Relaxed structures from a DFT study of B on Ga's site at the perfect basal screw dislocation in GaN (P63mc)

They can include metastable forms and reference structures, such as a clean host or a free molecule. Learned potentials proposed many of the starting structures, and made any amorphous part.

The defect in the perfect supercell (BGa287N288), relaxed in r2SCAN:
576
Lattice="16.5425 -15.5511 0 16.5425 15.5511 0 0 0 12.7345" pbc="T T T"
Ga 14.705 -12.966 0
N 20.199 -11.064 0
N 14.704 -11.017 0
Ga 12.868 -10.374 0
Ga 18.381 -10.385 0
N 12.868 -8.421 0
N 18.381 -8.432 0
N 23.895 -8.422 0
Ga 9.189 -7.779 0
Ga 14.709 -7.792 0
Ga 20.218 -7.788 0
N 9.186 -5.825 0
N 14.705 -5.836 0
N 20.218 -5.834 0
N 25.734 -5.827 0
Ga 7.348 -5.183 0
Ga 12.867 -5.192 0
Ga 18.381 -5.193 0
Ga 23.895 -5.192 0
N 7.344 -3.23 0
N 12.864 -3.237 0
N 18.381 -3.239 0
N 23.898 -3.237 0
N 29.417 -3.233 0
Ga 9.182 -2.595 0
Ga 14.702 -2.598 0
Ga 20.22 -2.599 0
Ga 25.737 -2.597 0
Ga 3.618 -2.54 0
N 3.405 -0.553 0
N 9.17 -0.641 0
N 14.7 -0.644 0
N 20.22 -0.645 0
N 25.74 -0.643 0
N 31.252 -0.643 0
B 1.84 -0.002 0.001
Ga 7.328 -0.002 0
Ga 12.861 -0.005 0
Ga 18.381 -0.005 0
Ga 23.9 -0.005 0
Ga 29.419 -0.002 0
N 1.838 1.674 0
N 7.346 1.949 0
N 12.864 1.949 0
N 18.381 1.949 0
N 23.898 1.949 0
N 29.412 1.949 0
Ga 3.636 2.515 0
Ga 9.185 2.587 0
Ga 14.703 2.587 0
Ga 20.22 2.588 0
Ga 25.736 2.588 0
N 9.188 4.54 0
N 14.704 4.541 0
N 20.219 4.542 0
N 25.733 4.542 0
Ga 7.349 5.175 0
Ga 12.866 5.182 0
Ga 18.381 5.18 0
Ga 23.895 5.182 0
N 12.87 7.137 0
N 18.38 7.134 0
N 23.892 7.137 0
Ga 9.19 7.77 0
Ga 14.708 7.781 0
Ga 20.22 7.771 0
N 14.713 9.739 0
N 20.218 9.722 0
Ga 12.871 10.366 0
Ga 18.38 10.351 0
N 18.38 12.285 0
Ga 14.71 12.96 0
N 1.055 -0.553 1.361
Ga 32.232 0 1.541
Ga 17.491 13.011 1.544
N 15.629 -13.607 1.585
Ga 17.482 -13.037 1.559
N 17.472 -11.064 1.576
N 11.949 -11.011 1.592
Ga 15.636 -10.395 1.589
Ga 21.128 -10.395 1.584
N 10.109 -8.418 1.591
N 15.629 -8.436 1.591
N 21.134 -8.436 1.587
Ga 11.948 -7.782 1.592
Ga 17.462 -7.788 1.591
Ga 22.972 -7.788 1.591
N 6.424 -5.817 1.591
N 11.945 -5.828 1.592
N 17.462 -5.834 1.591
N 22.975 -5.832 1.592
Ga 10.107 -5.187 1.591
Ga 15.623 -5.193 1.591
Ga 21.137 -5.193 1.592
Ga 26.655 -5.188 1.591
N 4.573 -3.208 1.573
N 10.104 -3.234 1.591
N 15.622 -3.239 1.592
N 21.139 -3.239 1.592
N 26.658 -3.234 1.591
Ga 6.415 -2.589 1.585
Ga 11.943 -2.598 1.591
Ga 17.461 -2.599 1.592
Ga 22.978 -2.598 1.592
Ga 28.497 -2.595 1.591
N 6.373 -0.636 1.571
N 11.938 -0.643 1.591
N 17.46 -0.645 1.592
N 22.98 -0.644 1.592
N 28.501 -0.642 1.591
Ga 4.515 -0.001 1.564
Ga 10.098 -0.004 1.59
Ga 15.621 -0.005 1.592
Ga 21.14 -0.005 1.592
Ga 26.661 -0.005 1.592
N 4.585 1.944 1.592
N 10.105 1.949 1.591
N 15.622 1.948 1.592
N 21.139 1.948 1.592
N 26.656 1.949 1.592
Ga 6.422 2.582 1.588
Ga 11.944 2.588 1.591
Ga 17.461 2.588 1.592
Ga 22.978 2.588 1.592
Ga 28.494 2.586 1.592
N 6.428 4.535 1.59
N 11.946 4.542 1.592
N 17.461 4.542 1.592
N 22.976 4.542 1.592
Ga 10.108 5.179 1.592
Ga 15.623 5.181 1.592
Ga 21.138 5.181 1.593
Ga 26.653 5.179 1.592
N 10.11 7.133 1.592
N 15.623 7.135 1.591
N 21.137 7.135 1.593
Ga 11.949 7.773 1.592
Ga 17.461 7.772 1.593
Ga 22.972 7.778 1.592
N 11.951 9.727 1.592
N 17.462 9.723 1.592
Ga 15.636 10.382 1.59
Ga 21.129 10.382 1.583
N 15.652 12.344 1.586
Ga 1.851 -0.001 3.112
N 18.383 -13.607 3.18
Ga 14.715 -12.969 3.179
N 14.71 -11.016 3.181
N 20.219 -11.017 3.185
Ga 12.871 -10.375 3.182
Ga 18.378 -10.395 3.174
N 12.868 -8.421 3.183
N 18.378 -8.437 3.179
N 23.894 -8.421 3.183
Ga 9.189 -7.778 3.183
Ga 14.708 -7.788 3.181
Ga 20.216 -7.793 3.18
N 9.185 -5.824 3.183
N 14.704 -5.833 3.182
N 20.218 -5.836 3.183
N 25.735 -5.827 3.184
Ga 7.347 -5.184 3.181
Ga 12.866 -5.191 3.183
Ga 18.381 -5.194 3.183
Ga 23.896 -5.191 3.183
N 7.339 -3.229 3.177
N 12.863 -3.236 3.183
N 18.381 -3.239 3.184
N 23.899 -3.237 3.183
N 29.424 -3.228 3.18
Ga 3.673 -2.59 3.183
Ga 9.18 -2.595 3.18
Ga 14.702 -2.599 3.184
Ga 20.22 -2.599 3.184
Ga 25.738 -2.597 3.184
N 3.673 -0.643 3.184
N 9.166 -0.641 3.176
N 14.7 -0.644 3.184
N 20.22 -0.645 3.184
N 25.741 -0.643 3.184
N 31.3 -0.635 3.15
Ga 7.321 -0.005 3.169
Ga 12.86 -0.005 3.183
Ga 18.381 -0.006 3.184
Ga 23.901 -0.005 3.184
Ga 29.442 -0.005 3.17
N 7.343 1.947 3.179
N 12.864 1.949 3.183
N 18.381 1.948 3.184
N 23.898 1.949 3.184
N 29.419 1.947 3.181
Ga 3.676 2.584 3.185
Ga 9.183 2.585 3.182
Ga 14.702 2.588 3.184
Ga 20.22 2.588 3.184
Ga 25.737 2.587 3.184
N 9.187 4.539 3.183
N 14.704 4.542 3.184
N 20.219 4.541 3.184
N 25.734 4.541 3.184
Ga 7.348 5.176 3.182
Ga 12.866 5.181 3.184
Ga 18.381 5.182 3.184
Ga 23.895 5.181 3.183
N 12.869 7.136 3.183
N 18.381 7.136 3.184
N 23.893 7.136 3.182
Ga 9.19 7.77 3.183
Ga 14.707 7.778 3.181
Ga 20.217 7.781 3.182
N 14.711 9.735 3.179
N 20.215 9.739 3.179
Ga 12.873 10.368 3.182
Ga 18.376 10.383 3.174
N 18.371 12.346 3.161
Ga 14.722 12.963 3.176
N 0.933 -0.634 4.737
N 15.627 -13.602 4.774
Ga 17.464 -12.971 4.771
N 11.951 -11.012 4.774
N 17.463 -11.018 4.773
Ga 15.626 -10.377 4.774
Ga 21.137 -10.375 4.775
N 10.109 -8.418 4.775
N 15.624 -8.424 4.775
N 21.137 -8.422 4.775
Ga 11.948 -7.781 4.775
Ga 17.463 -7.789 4.773
Ga 22.975 -7.782 4.775
N 6.43 -5.823 4.774
N 11.945 -5.827 4.775
N 17.462 -5.834 4.774
N 22.977 -5.828 4.776
Ga 10.106 -5.187 4.774
Ga 15.623 -5.193 4.775
Ga 21.138 -5.193 4.774
Ga 26.656 -5.187 4.775
N 4.589 -3.232 4.773
N 10.101 -3.233 4.773
N 15.622 -3.239 4.775
N 21.14 -3.238 4.775
N 26.662 -3.233 4.774
Ga 6.427 -2.594 4.774
Ga 11.941 -2.597 4.774
Ga 17.461 -2.599 4.776
Ga 22.979 -2.598 4.776
Ga 28.502 -2.594 4.773
N 6.424 -0.642 4.774
N 11.936 -0.643 4.773
N 17.459 -0.645 4.776
N 22.981 -0.644 4.777
N 28.515 -0.64 4.767
Ga 4.587 -0.003 4.773
Ga 10.095 -0.005 4.771
Ga 15.62 -0.006 4.776
Ga 21.141 -0.005 4.776
Ga 26.669 -0.005 4.772
Ga 32.181 -0.001 4.766
N 4.593 1.948 4.776
N 10.103 1.948 4.774
N 15.622 1.949 4.776
N 21.14 1.949 4.776
N 26.66 1.948 4.774
Ga 6.43 2.586 4.775
Ga 11.943 2.587 4.775
Ga 17.461 2.588 4.776
Ga 22.979 2.588 4.776
Ga 28.498 2.585 4.773
N 6.432 4.539 4.775
N 11.946 4.541 4.775
N 17.461 4.543 4.776
N 22.976 4.543 4.775
Ga 10.107 5.179 4.774
Ga 15.623 5.183 4.775
Ga 21.138 5.183 4.775
Ga 26.655 5.179 4.775
N 10.11 7.133 4.775
N 15.625 7.139 4.774
N 21.136 7.139 4.774
Ga 11.949 7.773 4.775
Ga 17.463 7.78 4.774
Ga 22.975 7.774 4.775
N 11.952 9.728 4.774
N 17.466 9.737 4.771
Ga 15.626 10.37 4.774
Ga 21.135 10.366 4.774
N 15.628 12.323 4.774
Ga 17.464 12.964 4.766
N 18.379 -13.606 6.367
Ga 14.71 -12.964 6.367
N 14.707 -11.012 6.367
N 20.218 -11.013 6.367
Ga 12.869 -10.374 6.367
Ga 18.381 -10.377 6.367
N 12.867 -8.42 6.367
N 18.381 -8.424 6.367
N 23.895 -8.419 6.367
Ga 9.191 -7.779 6.367
Ga 14.705 -7.784 6.367
Ga 20.218 -7.784 6.367
N 9.188 -5.825 6.367
N 14.703 -5.83 6.367
N 20.219 -5.83 6.367
N 25.737 -5.826 6.367
Ga 7.349 -5.187 6.367
Ga 12.864 -5.189 6.367
Ga 18.38 -5.194 6.367
Ga 23.897 -5.189 6.367
N 7.346 -3.233 6.367
N 12.861 -3.235 6.367
N 18.381 -3.239 6.367
N 23.902 -3.235 6.367
N 29.417 -3.232 6.367
Ga 3.674 -2.593 6.367
Ga 9.184 -2.596 6.367
Ga 14.701 -2.599 6.367
Ga 20.22 -2.6 6.367
Ga 25.742 -2.596 6.367
N 3.673 -0.642 6.367
N 9.182 -0.643 6.367
N 14.698 -0.644 6.367
N 20.22 -0.645 6.367
N 25.749 -0.642 6.367
N 31.267 -0.639 6.367
Ga 1.838 -0.005 6.367
Ga 7.344 -0.004 6.367
Ga 12.857 -0.005 6.367
Ga 18.381 -0.005 6.367
Ga 23.905 -0.005 6.367
Ga 29.425 -0.003 6.367
N 7.348 1.948 6.367
N 12.862 1.949 6.367
N 18.381 1.949 6.367
N 23.9 1.949 6.367
N 29.416 1.949 6.367
Ga 3.674 2.586 6.367
Ga 9.187 2.587 6.367
Ga 14.701 2.588 6.367
Ga 20.219 2.589 6.367
Ga 25.74 2.586 6.367
N 9.189 4.54 6.367
N 14.704 4.543 6.367
N 20.218 4.544 6.367
N 25.736 4.54 6.367
Ga 7.351 5.178 6.367
Ga 12.865 5.181 6.367
Ga 18.38 5.184 6.367
Ga 23.897 5.18 6.367
N 12.867 7.135 6.367
N 18.379 7.139 6.367
N 23.894 7.134 6.367
Ga 9.191 7.771 6.367
Ga 14.706 7.775 6.367
Ga 20.218 7.776 6.367
N 14.709 9.729 6.367
N 20.217 9.73 6.367
Ga 12.87 10.366 6.367
Ga 18.38 10.373 6.367
N 18.377 12.328 6.367
Ga 14.712 12.958 6.367
N 15.627 -13.602 7.96
Ga 17.464 -12.971 7.964
N 11.951 -11.012 7.96
N 17.463 -11.018 7.961
Ga 15.626 -10.377 7.96
Ga 21.137 -10.375 7.959
N 10.109 -8.418 7.96
N 15.624 -8.424 7.959
N 21.137 -8.422 7.96
Ga 11.948 -7.781 7.96
Ga 17.463 -7.789 7.962
Ga 22.975 -7.782 7.96
N 6.43 -5.823 7.96
N 11.945 -5.827 7.96
N 17.462 -5.834 7.96
N 22.977 -5.828 7.959
Ga 10.106 -5.187 7.96
Ga 15.623 -5.193 7.96
Ga 21.138 -5.193 7.96
Ga 26.656 -5.187 7.96
N 4.589 -3.232 7.961
N 10.101 -3.233 7.962
N 15.622 -3.239 7.959
N 21.14 -3.238 7.959
N 26.662 -3.233 7.96
Ga 6.427 -2.594 7.96
Ga 11.941 -2.597 7.96
Ga 17.461 -2.599 7.959
Ga 22.979 -2.598 7.959
Ga 28.502 -2.594 7.962
N 0.933 -0.634 7.998
N 6.424 -0.642 7.961
N 11.936 -0.643 7.962
N 17.459 -0.645 7.959
N 22.981 -0.644 7.958
N 28.515 -0.64 7.967
Ga 4.587 -0.003 7.961
Ga 10.095 -0.005 7.964
Ga 15.62 -0.006 7.959
Ga 21.141 -0.005 7.958
Ga 26.669 -0.005 7.962
Ga 32.18 -0.001 7.969
N 4.593 1.948 7.958
N 10.103 1.948 7.961
N 15.622 1.949 7.959
N 21.14 1.949 7.958
N 26.66 1.948 7.96
Ga 6.43 2.586 7.959
Ga 11.943 2.587 7.96
Ga 17.461 2.588 7.959
Ga 22.979 2.588 7.958
Ga 28.498 2.585 7.961
N 6.432 4.539 7.959
N 11.946 4.541 7.96
N 17.461 4.543 7.959
N 22.976 4.543 7.959
Ga 10.107 5.179 7.96
Ga 15.623 5.183 7.96
Ga 21.138 5.183 7.96
Ga 26.655 5.179 7.96
N 10.11 7.133 7.96
N 15.625 7.139 7.96
N 21.136 7.139 7.961
Ga 11.949 7.773 7.96
Ga 17.463 7.78 7.961
Ga 22.975 7.774 7.959
N 11.952 9.728 7.96
N 17.466 9.736 7.963
Ga 15.626 10.37 7.96
Ga 21.135 10.366 7.96
N 15.628 12.323 7.96
Ga 17.464 12.964 7.968
N 20.219 -11.017 9.549
Ga 3.676 2.584 9.549
N 18.383 -13.607 9.555
Ga 14.715 -12.969 9.556
N 14.71 -11.016 9.553
Ga 12.871 -10.375 9.552
Ga 18.378 -10.396 9.561
N 12.868 -8.421 9.552
N 18.378 -8.437 9.555
N 23.894 -8.421 9.552
Ga 9.189 -7.778 9.551
Ga 14.708 -7.788 9.553
Ga 20.216 -7.793 9.554
N 9.185 -5.824 9.552
N 14.704 -5.833 9.552
N 20.218 -5.836 9.552
N 25.735 -5.827 9.551
Ga 7.347 -5.183 9.553
Ga 12.866 -5.191 9.551
Ga 18.381 -5.194 9.551
Ga 23.896 -5.191 9.552
N 7.339 -3.229 9.557
N 12.863 -3.236 9.551
N 18.381 -3.239 9.551
N 23.899 -3.237 9.551
N 29.424 -3.228 9.554
Ga 3.673 -2.59 9.552
Ga 9.18 -2.595 9.554
Ga 14.702 -2.599 9.551
Ga 20.22 -2.599 9.551
Ga 25.738 -2.597 9.551
N 3.673 -0.643 9.55
N 9.166 -0.641 9.558
N 14.7 -0.644 9.551
N 20.22 -0.645 9.55
N 25.741 -0.643 9.55
N 31.3 -0.635 9.584
Ga 1.851 -0.001 9.622
Ga 7.321 -0.005 9.565
Ga 12.86 -0.005 9.552
Ga 18.381 -0.006 9.55
Ga 23.901 -0.005 9.55
Ga 29.442 -0.005 9.564
N 7.343 1.947 9.555
N 12.864 1.949 9.551
N 18.381 1.948 9.55
N 23.898 1.949 9.55
N 29.419 1.947 9.553
Ga 9.183 2.585 9.553
Ga 14.702 2.588 9.551
Ga 20.22 2.588 9.55
Ga 25.737 2.587 9.55
N 9.187 4.539 9.552
N 14.704 4.542 9.551
N 20.219 4.541 9.55
N 25.734 4.541 9.551
Ga 7.348 5.176 9.553
Ga 12.866 5.181 9.551
Ga 18.381 5.182 9.55
Ga 23.895 5.181 9.551
N 12.869 7.136 9.551
N 18.381 7.136 9.55
N 23.893 7.136 9.552
Ga 9.19 7.77 9.551
Ga 14.707 7.778 9.553
Ga 20.217 7.781 9.553
N 14.711 9.734 9.556
N 20.215 9.739 9.556
Ga 12.873 10.368 9.552
Ga 18.376 10.383 9.56
N 18.371 12.345 9.573
Ga 14.722 12.963 9.559
N 15.629 -13.607 11.149
N 11.949 -11.011 11.143
Ga 15.636 -10.395 11.146
N 10.109 -8.418 11.143
N 15.629 -8.436 11.143
N 21.134 -8.436 11.147
Ga 11.948 -7.782 11.143
Ga 17.462 -7.788 11.143
Ga 22.972 -7.788 11.144
N 6.424 -5.817 11.144
N 11.945 -5.828 11.143
N 17.462 -5.834 11.143
N 22.975 -5.832 11.143
Ga 10.107 -5.187 11.143
Ga 15.623 -5.193 11.143
Ga 21.137 -5.193 11.143
Ga 26.655 -5.188 11.143
N 10.104 -3.234 11.144
N 15.622 -3.239 11.143
N 21.139 -3.239 11.143
N 26.658 -3.234 11.143
Ga 6.415 -2.589 11.15
Ga 11.943 -2.598 11.143
Ga 17.461 -2.599 11.143
Ga 22.978 -2.598 11.143
Ga 28.497 -2.595 11.143
N 11.938 -0.644 11.143
N 17.46 -0.645 11.143
N 22.98 -0.644 11.142
N 28.501 -0.642 11.143
Ga 10.098 -0.004 11.145
Ga 15.621 -0.005 11.143
Ga 21.14 -0.005 11.142
Ga 26.661 -0.005 11.142
N 4.585 1.944 11.143
N 10.105 1.949 11.143
N 15.622 1.948 11.143
N 21.139 1.948 11.142
N 26.656 1.949 11.143
Ga 6.422 2.583 11.146
Ga 11.944 2.588 11.143
Ga 17.461 2.588 11.142
Ga 22.978 2.588 11.142
Ga 28.494 2.586 11.142
N 6.428 4.535 11.145
N 11.946 4.542 11.143
N 17.461 4.542 11.142
N 22.976 4.542 11.143
Ga 10.108 5.179 11.143
Ga 15.623 5.181 11.143
Ga 21.138 5.181 11.142
Ga 26.653 5.179 11.143
N 10.11 7.133 11.143
N 15.623 7.135 11.143
N 21.137 7.135 11.141
Ga 11.949 7.773 11.143
Ga 17.461 7.771 11.141
Ga 22.972 7.778 11.143
N 11.951 9.727 11.143
N 17.462 9.723 11.142
Ga 15.636 10.382 11.144
N 15.652 12.343 11.148
Ga 17.482 -13.037 11.176
N 17.472 -11.065 11.159
Ga 21.128 -10.395 11.15
N 4.573 -3.208 11.162
N 6.373 -0.636 11.163
Ga 4.515 -0.001 11.17
Ga 32.232 -0.001 11.194
Ga 21.129 10.382 11.152
Ga 17.49 13.012 11.19
N 1.055 -0.553 11.373
